Relaxed crystal structures

Cs3ZnH5 (I4/mcm), relaxed in r2SCAN:
{"group": "I4/mcm", "cell": {"a": 8.246, "c": 12.219}, "sites": [["Cs", "4a", 0, 0, 0.25], ["Cs", "8h", 0.1781, 0.6781, 0], ["Zn", "4b", 0, 0.5, 0.25], ["H", "4c", 0, 0, 0], ["H", "16l", 0.1149, 0.6149, 0.3297]]}

Rb3CaH5 (P4/mmm), relaxed in r2SCAN:
{"group": "P4/mmm", "cell": {"a": 4.44, "c": 10.394}, "sites": [["Ca", "1a", 0, 0, 0], ["Rb", "2h", 0.5, 0.5, 0.212], ["Rb", "1b", 0, 0, 0.5], ["H", "2f", 0, 0.5, 0], ["H", "2g", 0, 0, 0.2218], ["H", "1d", 0.5, 0.5, 0.5]]}

Ba3AuH5 (P-6m2), relaxed in r2SCAN:
{"group": "P-6m2", "cell": {"a": 4.434, "c": 10.693}, "sites": [["Ba", "1a", 0, 0, 0], ["Ba", "2h", "1/3", "2/3", 0.2804], ["Au", "1f", "2/3", "1/3", 0.5], ["H", "1c", "1/3", "2/3", 0], ["H", "2g", 0, 0, 0.2546], ["H", "2i", "2/3", "1/3", 0.1476]]}

Rb3MgH5 (P4/mmm), relaxed in r2SCAN:
{"group": "P4/mmm", "cell": {"a": 4.169, "c": 10.059}, "sites": [["Mg", "1a", 0, 0, 0], ["Rb", "2h", 0.5, 0.5, 0.2011], ["Rb", "1b", 0, 0, 0.5], ["H", "2f", 0, 0.5, 0], ["H", "2g", 0, 0, 0.1978], ["H", "1d", 0.5, 0.5, 0.5]]}

Cs3MgH5 (P4/mmm), relaxed in r2SCAN:
{"group": "P4/mmm", "cell": {"a": 4.355, "c": 10.606}, "sites": [["Mg", "1a", 0, 0, 0], ["Cs", "2h", 0.5, 0.5, 0.2004], ["Cs", "1b", 0, 0, 0.5], ["H", "2f", 0, 0.5, 0], ["H", "2g", 0, 0, 0.1838], ["H", "1d", 0.5, 0.5, 0.5]]}

Rb3MgH5 (Immm), relaxed in r2SCAN:
{"group": "Immm", "cell": {"a": 4.099, "b": 6.422, "c": 13.226}, "sites": [["Mg", "2a", 0, 0, 0], ["Rb", "2c", 0.5, 0.5, 0], ["Rb", "4j", 0.5, 0, 0.2139], ["H", "2b", 0.5, 0, 0], ["H", "8l", 0, 0.221, 0.1109]]}

Cs3MgH5 (P4/mmm), relaxed in r2SCAN:
{"group": "P4/mmm", "cell": {"a": 4.358, "c": 21.156}, "sites": [["Mg", "2g", 0, 0, 0.0985], ["Cs", "1c", 0.5, 0.5, 0], ["Cs", "2h", 0.5, 0.5, 0.1989], ["Cs", "2g", 0, 0, 0.3472], ["Cs", "1d", 0.5, 0.5, 0.5], ["H", "1a", 0, 0, 0], ["H", "4i", 0, 0.5, 0.0993], ["H", "2g", 0, 0, 0.1902], ["H", "2h", 0.5, 0.5, 0.351], ["H", "1b", 0, 0, 0.5]]}

Li3CaH5 (Cmcm), relaxed in PBE:
{"group": "Cmcm", "cell": {"a": 3.112, "b": 9.516, "c": 11.919}, "sites": [["Li", "4a", 0, 0, 0], ["Li", "8f", 0, 0.2723, 0.0983], ["Ca", "4c", 0, 0.5339, 0.25], ["H", "4c", 0, 0.2019, 0.25], ["H", "8f", 0, 0.3611, 0.5564], ["H", "8f", 0, 0.0831, 0.6407]]}
